Relaxed structures from a DFT study of Mg on Hf's site in HfO2 (P21/c)

They can include metastable forms and reference structures, such as a clean host or a free molecule. Learned potentials proposed many of the starting structures, and made any amorphous part.

A periodic cell (Hf47MgO96, charge -1, net moment 1 μB), relaxed in HSE06:
144
Lattice="-4.2489 10.3633 -5.2169 4.2489 10.3633 5.2169 11.0918 -5.1816 -5.2374" pbc="T T T"
Hf 7.717 5.428 -8.93
O 6.203 6.506 -7.928
O 6.657 3.834 -7.729
O 6.697 9.121 -7.636
O 8.489 0.892 -7.06
O 3.354 6.043 -7.024
O 8.511 6.08 -7.048
O 8.495 11.257 -7.048
Hf 5.105 5.002 -6.776
Hf 5.136 10.161 -6.711
Hf 7.288 7.57 -6.353
Hf 7.308 2.369 -6.328
Hf 2.188 7.556 -6.319
O 8.996 -1.68 -6.051
O 3.914 8.65 -6.08
O 3.912 3.472 -6.036
O 9.008 3.47 -6.018
O -1.207 8.642 -6.023
O 9.026 8.649 -6.029
O 10.894 -3.976 -5.369
O 10.858 6.436 -5.352
O 5.729 1.275 -5.339
O 10.834 1.257 -5.344
O 0.622 6.438 -5.337
O 5.729 6.454 -5.334
O 0.639 11.617 -5.341
O 5.75 11.628 -5.334
O 10.851 11.61 -5.344
O 6.225 3.935 -5.119
O 1.101 9.105 -5.11
O 6.199 9.113 -5.082
O 8.078 1.64 -4.443
O 2.928 6.917 -4.43
O 8.048 6.896 -4.439
O -2.153 12.075 -4.418
O 2.948 12.078 -4.429
O 8.051 12.081 -4.427
Mg 9.77 -2.54 -4.267
Hf 4.635 2.839 -4.155
Hf 9.773 2.801 -4.146
Hf -0.468 7.991 -4.126
Hf 4.652 7.981 -4.139
Hf 9.765 7.981 -4.149
Hf -0.458 13.17 -4.138
Hf 4.66 13.184 -4.137
Hf 9.772 13.172 -4.141
Hf 11.951 0.153 -3.721
Hf 6.787 0.255 -3.712
Hf 1.745 5.408 -3.698
Hf 6.878 5.405 -3.71
Hf 11.99 5.401 -3.711
Hf 1.761 10.577 -3.701
Hf 6.876 10.584 -3.692
Hf 11.992 10.571 -3.707
Hf 6.889 15.788 -3.718
O 8.565 -0.952 -3.428
O 3.474 4.331 -3.424
O 8.576 4.287 -3.418
O -1.644 9.484 -3.401
O 3.481 9.495 -3.428
O 8.579 9.481 -3.417
O 3.474 14.678 -3.421
O 8.596 14.676 -3.426
O 5.288 1.349 -2.737
O 10.392 1.324 -2.739
O 0.198 6.527 -2.723
O 5.303 6.522 -2.732
O 10.42 6.503 -2.744
O 0.203 11.7 -2.727
O 5.307 11.697 -2.731
O 10.414 11.692 -2.732
O 5.299 16.89 -2.726
O 5.798 -1.321 -2.512
O 0.675 3.849 -2.514
O 5.782 3.848 -2.506
O 10.902 3.838 -2.515
O 0.677 9.035 -2.495
O 5.779 9.028 -2.492
O 10.889 9.03 -2.514
O 0.677 14.214 -2.497
O 5.772 14.203 -2.501
O 2.5 0.873 -1.812
O 7.622 0.874 -1.847
O 2.505 6.056 -1.816
O 7.61 6.053 -1.82
O 12.739 6.053 -1.832
O 2.507 11.236 -1.815
O 7.618 11.238 -1.814
O 2.502 16.416 -1.811
Hf 4.199 -0.213 -1.524
Hf -0.898 4.93 -1.491
Hf 4.216 4.961 -1.527
Hf 9.34 4.975 -1.537
Hf -0.901 10.147 -1.527
Hf 4.218 10.146 -1.525
Hf 9.334 10.138 -1.542
Hf -0.905 15.329 -1.523
Hf 4.221 15.33 -1.531
Hf 1.298 2.392 -1.06
Hf 6.455 2.374 -1.094
Hf 11.573 2.378 -1.105
Hf 1.319 7.544 -1.079
Hf 6.432 7.556 -1.09
Hf 11.599 7.564 -1.064
Hf 1.326 12.74 -1.088
Hf 6.444 12.748 -1.096
Hf 1.319 17.918 -1.082
O 3.06 3.454 -0.812
O 8.161 3.467 -0.807
O 13.273 3.469 -0.812
O 3.038 8.641 -0.81
O 8.141 8.648 -0.813
O 3.047 13.824 -0.811
O 4.868 6.432 -0.119
O 9.941 6.446 -0.133
O 4.878 11.62 -0.123
O 0.289 3.927 0.086
O 5.365 3.924 0.108
O 10.472 3.934 0.097
O 0.235 9.102 0.118
O 5.344 9.105 0.114
O 10.441 9.133 0.101
O 0.247 14.28 0.116
O 5.356 14.292 0.104
O 0.245 19.445 0.124
O 2.059 6.884 0.797
O 7.171 6.907 0.798
O 12.245 6.898 0.783
O 2.076 12.078 0.794
O 7.181 12.093 0.795
O 2.075 17.256 0.794
Hf 3.766 7.979 1.083
Hf 8.898 7.98 1.066
Hf 3.79 13.173 1.082
Hf 6.002 5.398 1.522
Hf 6.006 10.584 1.524
O 2.619 4.307 1.807
O 2.609 9.486 1.804
O 7.731 9.498 1.798
O 2.617 14.673 1.798
O 4.441 6.519 2.495
O 4.439 11.702 2.485
O 4.923 9.03 2.723
Hf 3.37 10.15 3.703

A periodic cell (Hf47MgO96, charge +2, net moment 2 μB), relaxed in HSE06:
144
Lattice="-4.2489 10.3633 -5.2169 4.2489 10.3633 5.2169 11.0918 -5.1816 -5.2374" pbc="T T T"
Mg 7.49 5.231 -8.985
O 6.194 6.519 -7.895
O 6.59 3.8 -7.723
O 6.653 9.067 -7.748
O 8.822 6.491 -7.412
O 3.366 6.054 -7.059
O 8.516 11.357 -7.08
O 8.481 0.891 -7.046
Hf 5.094 4.986 -6.771
Hf 5.041 10.125 -6.775
Hf 7.276 2.381 -6.326
Hf 2.195 7.558 -6.329
Hf 7.252 7.616 -6.342
O 8.978 3.581 -6.084
O 9.052 -1.734 -6.043
O 3.902 3.487 -6.018
O 3.9 8.636 -6.02
O -1.236 8.699 -5.956
O 8.949 8.766 -5.966
O 10.846 1.275 -5.361
O 10.877 6.434 -5.355
O 5.694 11.588 -5.351
O 5.738 1.251 -5.339
O 5.738 6.445 -5.328
O 0.612 6.461 -5.337
O 0.599 11.633 -5.303
O 10.842 11.615 -5.333
O 6.213 3.926 -5.111
O 1.109 9.108 -5.109
O 6.221 9.075 -5.133
O 8.155 6.726 -4.66
O 8.061 1.721 -4.461
O 8.046 12.037 -4.482
O 2.94 6.872 -4.433
O 2.942 12.075 -4.435
Hf 9.753 2.817 -4.169
Hf -0.429 7.934 -4.165
Hf 9.761 7.976 -4.169
Hf 9.811 -2.41 -4.14
Hf 4.654 2.801 -4.141
Hf 4.65 7.962 -4.13
Hf 9.763 13.122 -4.094
Hf 4.643 13.177 -4.13
Hf -0.392 13.189 -4.026
Hf 6.876 0.214 -3.716
Hf 11.992 0.232 -3.725
Hf 1.78 5.389 -3.705
Hf 6.873 5.391 -3.724
Hf 12.003 5.38 -3.69
Hf 1.805 10.573 -3.707
Hf 6.88 10.559 -3.702
Hf 11.981 10.561 -3.71
Hf 6.868 15.765 -3.721
O -2.15 11.858 -3.599
O 8.573 14.655 -3.478
O 8.586 -0.896 -3.436
O 8.565 4.276 -3.41
O 8.542 9.392 -3.37
O -1.781 9.463 -3.355
O 3.48 9.463 -3.407
O 3.457 14.661 -3.396
O 3.434 4.234 -3.338
O 10.394 1.329 -2.754
O 5.301 1.334 -2.721
O 0.216 6.502 -2.732
O 5.29 6.48 -2.717
O 10.45 6.505 -2.743
O 0.295 11.688 -2.7
O 5.319 11.687 -2.743
O 10.409 11.66 -2.73
O 5.303 16.879 -2.731
O 5.785 -1.327 -2.502
O 0.652 3.845 -2.533
O 10.876 3.833 -2.528
O 5.779 3.852 -2.484
O 0.619 9.031 -2.514
O 5.79 9.007 -2.511
O 10.904 9.024 -2.511
O 0.667 14.216 -2.473
O 5.783 14.211 -2.52
O 7.667 6.134 -1.902
O 2.477 0.903 -1.756
O 7.612 0.884 -1.836
O 2.501 6.018 -1.795
O 12.756 6.025 -1.793
O 2.544 11.231 -1.807
O 7.641 11.253 -1.85
O 2.511 16.448 -1.8
Hf 9.327 4.975 -1.552
Hf 4.214 -0.192 -1.513
Hf 4.205 4.929 -1.49
Hf -0.922 4.985 -1.524
Hf 4.243 10.145 -1.526
Hf 9.33 10.121 -1.527
Hf -0.81 10.167 -1.511
Hf -0.909 15.348 -1.5
Hf 4.225 15.341 -1.541
Hf 1.266 2.455 -1.191
Hf 11.417 2.317 -1.122
Hf 6.437 2.378 -1.092
Hf 1.346 7.543 -1.089
Hf 6.44 7.55 -1.095
Hf 11.57 7.558 -1.092
Hf 1.36 12.727 -1.073
Hf 6.457 12.742 -1.107
Hf 1.309 17.951 -1.067
O 8.138 3.494 -0.795
O 13.137 3.546 -0.816
O 3.038 8.654 -0.796
O 8.129 8.675 -0.762
O 3.044 13.84 -0.803
O 2.987 3.377 -0.646
O -0.109 1.322 -0.137
O 4.878 6.43 -0.113
O 10 6.434 -0.125
O 4.891 11.629 -0.129
O 0.092 19.416 0.033
O 0.274 3.937 0.101
O 5.34 3.924 0.14
O 10.47 3.905 0.083
O 0.246 9.111 0.1
O 5.356 9.108 0.108
O 10.474 9.094 0.1
O 0.23 14.268 0.119
O 5.36 14.307 0.092
O 2.087 6.885 0.77
O 7.204 6.876 0.775
O 12.335 6.884 0.779
O 2.09 12.058 0.809
O 7.201 12.065 0.781
O 2.057 17.294 0.828
Hf 3.786 13.182 1.044
Hf 3.797 7.987 1.081
Hf 8.902 7.995 1.084
Hf 6.017 5.425 1.537
Hf 6.031 10.572 1.508
O 7.716 9.482 1.842
O 2.612 14.683 1.799
O 2.594 4.293 1.854
O 2.61 9.448 1.872
O 4.444 6.535 2.506
O 4.439 11.701 2.457
O 4.951 9.052 2.708
Hf 3.452 10.233 3.68

A periodic cell (Hf47MgO96, charge +1, net moment 1 μB), relaxed in HSE06:
144
Lattice="-4.2489 10.3633 -5.2169 4.2489 10.3633 5.2169 11.0918 -5.1816 -5.2374" pbc="T T T"
Mg 7.501 5.237 -8.973
O 6.188 6.526 -7.886
O 6.598 3.817 -7.718
O 6.653 9.066 -7.749
O 8.812 6.476 -7.42
O 8.484 0.902 -7.054
O 8.49 11.271 -7.077
O 3.366 6.069 -7.048
Hf 5.09 4.978 -6.766
Hf 5.071 10.16 -6.772
Hf 7.272 2.387 -6.342
Hf 2.207 7.57 -6.329
Hf 7.251 7.614 -6.343
O 8.979 3.585 -6.093
O 9.038 -1.714 -6.032
O 3.89 3.49 -5.995
O -1.223 8.689 -5.96
O 3.909 8.658 -6.019
O 8.963 8.738 -5.98
O 10.945 -3.877 -5.374
O 10.846 1.27 -5.367
O 10.878 6.433 -5.362
O 5.729 11.615 -5.354
O 5.738 1.26 -5.345
O 0.623 6.46 -5.341
O 5.738 6.453 -5.319
O 0.605 11.629 -5.309
O 10.862 11.602 -5.342
O 6.211 3.927 -5.107
O 1.115 9.111 -5.11
O 6.23 9.084 -5.135
O 8.152 6.724 -4.658
O 8.065 1.725 -4.469
O 8.058 12.042 -4.462
O 2.941 6.882 -4.424
O 2.949 12.074 -4.441
Hf 9.762 2.815 -4.162
Hf -0.421 7.927 -4.171
Hf 9.759 7.979 -4.172
Hf 9.754 13.175 -4.151
Hf 9.809 -2.414 -4.139
Hf 4.65 2.797 -4.138
Hf 4.656 7.967 -4.133
Hf 4.66 13.178 -4.145
Hf -0.397 13.185 -4.038
Hf 6.888 0.218 -3.72
Hf 11.989 0.225 -3.722
Hf 1.78 5.387 -3.705
Hf 6.873 5.391 -3.72
Hf 12.004 5.397 -3.697
Hf 1.809 10.576 -3.711
Hf 6.879 10.575 -3.713
Hf 11.972 10.572 -3.715
Hf 6.876 15.766 -3.716
O -2.154 11.868 -3.606
O 8.593 -0.886 -3.432
O 8.566 4.271 -3.407
O 8.543 9.402 -3.382
O -1.764 9.454 -3.354
O 3.485 9.47 -3.41
O 3.462 14.662 -3.403
O 8.564 14.661 -3.414
O 3.435 4.238 -3.338
O 10.415 1.352 -2.76
O 10.43 6.515 -2.751
O 5.306 1.33 -2.724
O 0.22 6.502 -2.735
O 5.289 6.48 -2.715
O 0.294 11.685 -2.707
O 5.316 11.687 -2.744
O 10.409 11.674 -2.745
O 5.307 16.883 -2.736
O 5.788 -1.324 -2.506
O 0.649 3.847 -2.526
O 5.775 3.849 -2.485
O 10.892 3.859 -2.528
O 0.631 9.029 -2.516
O 5.791 9.007 -2.513
O 10.902 9.031 -2.515
O 0.673 14.212 -2.483
O 5.784 14.209 -2.514
O 7.665 6.131 -1.9
O 7.624 0.895 -1.841
O 2.496 6.009 -1.788
O 12.75 6.07 -1.834
O 2.542 11.228 -1.809
O 7.634 11.254 -1.845
O 2.515 16.45 -1.809
O 2.474 0.89 -1.747
Hf 4.213 -0.196 -1.518
Hf 4.197 4.92 -1.485
Hf -0.926 4.982 -1.525
Hf 9.336 4.974 -1.549
Hf 4.243 10.143 -1.528
Hf 9.331 10.134 -1.537
Hf -0.803 10.164 -1.513
Hf -0.911 15.344 -1.508
Hf 4.227 15.341 -1.547
Hf 1.234 2.423 -1.192
Hf 6.441 2.378 -1.094
Hf 11.547 2.38 -1.11
Hf 1.345 7.541 -1.088
Hf 6.44 7.549 -1.097
Hf 11.568 7.56 -1.103
Hf 1.363 12.733 -1.08
Hf 6.453 12.74 -1.1
Hf 1.304 17.953 -1.065
O 8.129 3.503 -0.797
O 13.219 3.496 -0.812
O 3.046 8.639 -0.812
O 8.131 8.678 -0.771
O 3.048 13.842 -0.81
O 2.978 3.359 -0.66
O 4.878 6.427 -0.115
O 9.999 6.448 -0.132
O 4.888 11.626 -0.131
O 0.269 3.922 0.102
O 5.337 3.921 0.135
O 10.456 3.926 0.091
O 0.246 9.107 0.094
O 5.354 9.107 0.11
O 10.471 9.108 0.098
O 0.231 14.264 0.117
O 5.358 14.305 0.098
O 0.171 19.425 0.068
O 2.078 6.894 0.781
O 7.205 6.878 0.771
O 12.333 6.881 0.773
O 2.086 12.076 0.791
O 7.194 12.059 0.792
O 2.077 17.28 0.821
Hf 3.79 7.99 1.084
Hf 8.904 8.001 1.078
Hf 3.784 13.179 1.053
Hf 6.019 5.424 1.534
Hf 6.008 10.572 1.522
O 2.607 4.292 1.832
O 2.613 9.478 1.821
O 7.707 9.478 1.844
O 2.606 14.68 1.802
O 4.443 6.528 2.5
O 4.437 11.704 2.455
O 4.928 9.042 2.714
Hf 3.369 10.141 3.718

A periodic cell (Hf47MgO96), relaxed in HSE06:
144
Lattice="-4.2489 10.3633 -5.2169 4.2489 10.3633 5.2169 11.0918 -5.1816 -5.2374" pbc="T T T"
Mg 7.671 5.166 -8.947
O 6.172 6.523 -7.878
O 6.607 3.816 -7.71
O 6.657 9.065 -7.748
O 8.774 6.439 -7.421
O 8.488 0.913 -7.06
O 8.481 11.269 -7.062
O 3.361 6.067 -7.043
Hf 5.095 4.982 -6.771
Hf 5.069 10.152 -6.77
Hf 7.253 7.603 -6.352
Hf 7.282 2.391 -6.327
Hf 2.186 7.561 -6.315
O 9.034 -1.71 -6.025
O 3.889 3.486 -5.997
O 8.953 3.591 -5.998
O -1.211 8.647 -6.017
O 3.903 8.654 -6.014
O 8.972 8.72 -6.004
O 10.938 -3.876 -5.386
O 10.842 1.263 -5.356
O 10.865 6.422 -5.375
O 5.737 1.259 -5.344
O 0.64 6.433 -5.347
O 5.736 6.451 -5.316
O 0.599 11.63 -5.311
O 5.73 11.614 -5.349
O 10.843 11.604 -5.344
O 6.202 3.929 -5.099
O 1.103 9.111 -5.108
O 6.232 9.086 -5.137
O 8.137 6.735 -4.64
O 8.062 1.706 -4.454
O 8.057 12.053 -4.452
O 2.943 6.885 -4.413
O 2.944 12.072 -4.439
Hf 9.752 2.825 -4.153
Hf 9.763 7.966 -4.182
Hf 9.824 -2.431 -4.134
Hf 4.644 2.801 -4.135
Hf -0.49 7.999 -4.134
Hf 4.654 7.971 -4.136
Hf 4.653 13.174 -4.14
Hf 9.766 13.184 -4.146
Hf -0.421 13.184 -4.029
Hf 6.886 0.21 -3.712
Hf 11.986 0.23 -3.719
Hf 1.755 5.403 -3.708
Hf 6.867 5.391 -3.712
Hf 11.99 5.389 -3.714
Hf 1.793 10.569 -3.709
Hf 6.883 10.576 -3.714
Hf 11.97 10.575 -3.721
Hf 6.875 15.768 -3.709
O -2.237 12.034 -3.579
O 8.592 -0.9 -3.423
O 8.549 4.266 -3.375
O -1.628 9.428 -3.355
O 8.552 9.408 -3.395
O 3.494 9.483 -3.417
O 3.462 14.66 -3.409
O 8.56 14.656 -3.408
O 3.426 4.245 -3.342
O 10.424 6.509 -2.754
O 5.303 1.329 -2.722
O 10.412 1.349 -2.746
O 0.203 6.518 -2.729
O 5.286 6.482 -2.712
O 0.284 11.69 -2.715
O 5.32 11.688 -2.741
O 10.409 11.673 -2.745
O 5.301 16.882 -2.74
O 5.782 -1.33 -2.501
O 5.764 3.847 -2.481
O 0.641 3.852 -2.523
O 10.888 3.861 -2.519
O 0.715 9.033 -2.483
O 5.794 9.007 -2.514
O 10.9 9.023 -2.513
O 0.667 14.209 -2.482
O 5.779 14.208 -2.507
O 7.657 6.127 -1.887
O 7.619 0.888 -1.832
O 2.485 6.005 -1.782
O 12.747 6.07 -1.84
O 2.546 11.236 -1.813
O 7.632 11.246 -1.84
O 2.507 16.428 -1.823
O 2.464 0.882 -1.744
Hf -0.84 10.104 -1.588
Hf 4.205 -0.206 -1.512
Hf 4.184 4.917 -1.485
Hf -0.927 4.986 -1.521
Hf 9.332 4.972 -1.538
Hf 4.239 10.144 -1.532
Hf 9.335 10.133 -1.54
Hf -0.913 15.349 -1.509
Hf 4.221 15.34 -1.536
Hf 1.226 2.421 -1.193
Hf 6.432 2.374 -1.088
Hf 11.544 2.381 -1.102
Hf 1.341 7.546 -1.081
Hf 6.434 7.55 -1.094
Hf 11.573 7.556 -1.104
Hf 1.343 12.718 -1.083
Hf 6.451 12.74 -1.097
Hf 1.308 17.939 -1.074
O 8.126 3.498 -0.791
O 13.223 3.5 -0.806
O 3.06 8.632 -0.812
O 8.134 8.671 -0.779
O 3.037 13.839 -0.807
O 2.971 3.353 -0.662
O 4.873 6.425 -0.115
O 10 6.45 -0.13
O 4.885 11.62 -0.132
O 0.27 3.922 0.105
O 5.33 3.919 0.131
O 10.452 3.927 0.099
O 0.242 9.088 0.101
O 5.36 9.106 0.111
O 10.469 9.106 0.101
O 0.229 14.265 0.116
O 5.352 14.289 0.106
O 0.191 19.423 0.072
O 2.071 6.909 0.796
O 7.198 6.881 0.774
O 12.337 6.873 0.772
O 2.078 12.067 0.786
O 7.188 12.063 0.796
O 2.072 17.235 0.779
Hf 3.788 7.994 1.087
Hf 8.9 8.001 1.078
Hf 3.771 13.179 1.052
Hf 6.014 5.415 1.529
Hf 6.005 10.572 1.521
O 2.636 4.356 1.811
O 2.61 9.482 1.819
O 7.713 9.492 1.827
O 2.594 14.667 1.813
O 4.445 6.533 2.501
O 4.435 11.707 2.45
O 4.923 9.046 2.71
Hf 3.369 10.145 3.722

A periodic cell (Hf47MgO96, charge -1, net moment 1 μB), relaxed in HSE06:
144
Lattice="-4.2489 10.3633 -5.2169 4.2489 10.3633 5.2169 11.0918 -5.1816 -5.2374" pbc="T T T"
Mg 7.732 5.23 -8.807
O 6.123 6.516 -7.926
O 6.607 3.795 -7.706
O 6.67 9.026 -7.734
O 8.495 11.24 -7.06
O 8.478 0.877 -7.048
O 3.351 6.044 -7.032
O 8.508 6.09 -7.025
Hf 5.11 4.98 -6.779
Hf 5.096 10.129 -6.76
Hf 7.29 2.377 -6.324
Hf 7.309 7.518 -6.348
Hf 2.194 7.55 -6.311
O 9.008 -1.697 -6.03
O 3.908 3.467 -6.018
O 9.013 3.46 -6.028
O -1.193 8.631 -6.034
O 3.909 8.639 -6.027
O 9.014 8.662 -6.017
O 10.806 -3.834 -5.443
O 10.85 1.246 -5.346
O 5.736 1.257 -5.342
O 0.639 6.429 -5.341
O 5.738 6.434 -5.326
O 10.863 6.438 -5.346
O 0.609 11.63 -5.329
O 5.735 11.623 -5.349
O 10.845 11.605 -5.347
O 6.222 3.926 -5.104
O 1.111 9.116 -5.115
O 6.213 9.114 -5.117
O 8.05 1.713 -4.423
O 2.939 6.904 -4.419
O 8.042 6.9 -4.418
O -2.155 11.999 -4.412
O 2.925 12.086 -4.424
O 8.056 12.072 -4.442
Hf 9.759 7.979 -4.152
Hf 9.801 -2.44 -4.14
Hf 4.654 2.81 -4.143
Hf 9.762 2.809 -4.149
Hf -0.477 8.014 -4.123
Hf 4.665 7.987 -4.145
Hf -0.378 13.207 -4.126
Hf 4.65 13.167 -4.143
Hf 9.785 13.198 -4.147
Hf 6.894 0.204 -3.705
Hf 11.978 0.209 -3.715
Hf 1.755 5.411 -3.703
Hf 6.87 5.399 -3.703
Hf 11.987 5.389 -3.712
Hf 1.763 10.566 -3.689
Hf 6.88 10.583 -3.715
Hf 11.98 10.58 -3.719
Hf 6.869 15.76 -3.703
O 8.601 -0.89 -3.421
O 3.465 4.304 -3.405
O 8.584 4.307 -3.418
O -1.585 9.486 -3.406
O 3.489 9.497 -3.421
O 8.585 9.483 -3.416
O 3.477 14.682 -3.424
O 8.563 14.662 -3.421
O 5.315 1.329 -2.727
O 10.425 1.327 -2.742
O 0.19 6.523 -2.721
O 5.303 6.514 -2.724
O 10.413 6.506 -2.738
O 0.219 11.721 -2.723
O 5.312 11.696 -2.739
O 10.415 11.672 -2.745
O 5.296 16.881 -2.734
O 5.789 -1.339 -2.505
O 5.777 3.844 -2.496
O 10.894 3.843 -2.511
O 0.661 3.854 -2.506
O 0.719 9.035 -2.49
O 5.792 9.024 -2.503
O 10.899 9.018 -2.516
O 0.681 14.227 -2.501
O 5.776 14.207 -2.503
O 2.497 0.876 -1.761
O 7.622 0.861 -1.813
O 7.613 6.049 -1.807
O 2.5 6.057 -1.814
O 12.725 6.057 -1.833
O 2.519 11.238 -1.81
O 7.617 11.236 -1.818
O 2.497 16.424 -1.806
Hf -0.939 10.153 -1.559
Hf 4.223 -0.22 -1.522
Hf -0.913 4.967 -1.519
Hf 4.205 4.963 -1.527
Hf 9.336 4.967 -1.536
Hf 4.228 10.147 -1.532
Hf 9.337 10.148 -1.542
Hf -0.898 15.322 -1.511
Hf 4.216 15.338 -1.53
Hf 1.275 2.387 -1.129
Hf 6.45 2.366 -1.103
Hf 11.561 2.373 -1.098
Hf 1.321 7.565 -1.086
Hf 6.44 7.556 -1.094
Hf 11.564 7.556 -1.101
Hf 1.326 12.728 -1.081
Hf 6.452 12.746 -1.094
Hf 1.305 17.954 -1.063
O 3.037 3.463 -0.774
O 8.156 3.456 -0.819
O 13.24 3.489 -0.813
O 3.05 8.644 -0.802
O 8.155 8.648 -0.808
O 3.042 13.828 -0.811
O 4.877 6.438 -0.115
O 9.981 6.443 -0.126
O 4.884 11.62 -0.131
O 0.269 3.913 0.116
O 5.372 3.936 0.114
O 10.456 3.927 0.101
O 0.241 9.093 0.12
O 5.358 9.11 0.109
O 10.467 9.11 0.099
O 0.246 14.282 0.109
O 5.353 14.288 0.108
O 0.208 19.459 0.089
O 2.083 6.877 0.796
O 7.184 6.92 0.801
O 12.291 6.895 0.784
O 2.082 12.071 0.793
O 7.183 12.085 0.808
O 2.064 17.264 0.802
Hf 3.782 7.995 1.088
Hf 8.909 7.997 1.076
Hf 3.785 13.174 1.067
Hf 6.021 5.427 1.533
Hf 6.008 10.574 1.515
O 2.582 4.229 1.821
O 2.612 9.486 1.816
O 7.731 9.506 1.806
O 2.609 14.67 1.804
O 4.433 6.524 2.498
O 4.46 11.703 2.459
O 4.93 9.043 2.711
Hf 3.371 10.16 3.73

A periodic cell (Hf47MgO96, charge -2), relaxed in HSE06:
144
Lattice="-4.2489 10.3633 -5.2169 4.2489 10.3633 5.2169 11.0918 -5.1816 -5.2374" pbc="T T T"
Hf 7.7 5.437 -8.93
O 6.191 6.507 -7.916
O 6.654 3.839 -7.731
O 6.743 9.102 -7.645
O 8.506 11.256 -7.05
O 8.479 0.879 -7.045
O 3.352 6.039 -7.025
O 8.509 6.079 -7.05
Hf 5.102 4.997 -6.772
Hf 5.094 10.106 -6.799
Hf 7.304 2.373 -6.323
Hf 2.191 7.553 -6.314
Hf 7.288 7.57 -6.348
O 9.009 -1.714 -6.101
O 3.917 3.458 -6.036
O 9.02 3.471 -6.038
O -1.201 8.64 -6.028
O 3.899 8.637 -6.016
O 9.04 8.641 -6.034
O 10.891 -3.978 -5.366
O 5.741 1.26 -5.358
O 10.859 6.435 -5.353
O 10.857 11.608 -5.35
O 10.827 1.262 -5.349
O 0.622 6.434 -5.339
O 5.728 6.445 -5.327
O 0.633 11.617 -5.339
O 5.745 11.615 -5.349
O 6.222 3.937 -5.122
O 1.102 9.108 -5.109
O 6.206 9.091 -5.092
O 8.04 1.742 -4.428
O 2.925 6.901 -4.418
O 8.05 6.898 -4.434
O -2.159 12.081 -4.413
O 2.936 12.086 -4.419
O 8.051 12.071 -4.436
Mg 9.696 -2.43 -4.207
Hf 4.665 2.798 -4.152
Hf 4.663 13.166 -4.151
Hf 9.769 2.806 -4.149
Hf -0.468 7.997 -4.13
Hf 4.648 7.985 -4.137
Hf 9.766 7.985 -4.148
Hf -0.461 13.172 -4.142
Hf 9.765 13.17 -4.147
Hf 6.937 0.18 -3.697
Hf 11.942 0.154 -3.723
Hf 1.751 5.394 -3.697
Hf 6.875 5.406 -3.712
Hf 11.988 5.397 -3.713
Hf 1.76 10.579 -3.701
Hf 6.866 10.574 -3.716
Hf 11.991 10.573 -3.708
Hf 6.888 15.784 -3.726
O 8.611 -0.854 -3.414
O 3.48 4.307 -3.425
O 8.591 4.317 -3.429
O -1.644 9.495 -3.413
O 3.473 9.493 -3.412
O 8.579 9.482 -3.425
O 3.479 14.676 -3.429
O 8.59 14.664 -3.423
O 5.309 1.331 -2.733
O 10.422 1.35 -2.741
O 0.201 6.525 -2.726
O 5.302 6.515 -2.726
O 10.422 6.511 -2.744
O 0.204 11.702 -2.728
O 5.303 11.685 -2.737
O 10.414 11.695 -2.744
O 5.299 16.876 -2.731
O 5.781 -1.342 -2.505
O 0.673 3.842 -2.519
O 5.79 3.844 -2.511
O 10.902 3.85 -2.516
O 0.675 9.033 -2.499
O 5.779 9.025 -2.493
O 10.889 9.035 -2.52
O 0.681 14.212 -2.499
O 5.773 14.189 -2.506
O 2.499 0.874 -1.814
O 7.618 0.875 -1.807
O 2.503 6.044 -1.813
O 12.733 6.034 -1.838
O 7.608 6.054 -1.817
O 2.503 11.231 -1.806
O 7.615 11.232 -1.826
O 2.503 16.409 -1.81
Hf 4.215 -0.206 -1.541
Hf -0.902 4.925 -1.491
Hf 4.216 4.953 -1.534
Hf 9.338 4.974 -1.538
Hf -0.902 10.149 -1.534
Hf 4.218 10.144 -1.523
Hf 9.339 10.143 -1.538
Hf -0.903 15.329 -1.529
Hf 4.227 15.325 -1.538
Hf 1.284 2.388 -1.054
Hf 6.444 2.368 -1.104
Hf 11.557 2.363 -1.113
Hf 1.315 7.54 -1.083
Hf 6.434 7.555 -1.088
Hf 11.601 7.557 -1.07
Hf 1.325 12.74 -1.088
Hf 6.453 12.74 -1.1
Hf 1.326 17.921 -1.083
O 3.058 3.448 -0.814
O 8.16 3.463 -0.818
O 13.271 3.463 -0.816
O 3.04 8.633 -0.814
O 8.141 8.653 -0.811
O 3.051 13.817 -0.818
O 4.869 6.43 -0.12
O 9.931 6.437 -0.134
O 4.879 11.62 -0.123
O 0.292 3.938 0.073
O 5.363 3.926 0.104
O 10.472 3.928 0.092
O 0.242 9.104 0.111
O 5.341 9.104 0.114
O 10.454 9.109 0.096
O 0.253 14.281 0.115
O 5.359 14.288 0.1
O 0.243 19.443 0.124
O 2.059 6.884 0.793
O 7.173 6.908 0.799
O 12.246 6.875 0.764
O 2.073 12.085 0.799
O 7.189 12.079 0.79
O 2.071 17.266 0.8
Hf 3.764 7.975 1.082
Hf 8.908 7.985 1.069
Hf 3.79 13.174 1.08
Hf 6.008 5.396 1.518
Hf 6.005 10.584 1.527
O 2.628 4.317 1.797
O 2.613 9.487 1.795
O 7.719 9.489 1.797
O 2.627 14.69 1.78
O 4.449 6.519 2.491
O 4.434 11.7 2.484
O 4.92 9.029 2.725
Hf 3.364 10.15 3.708
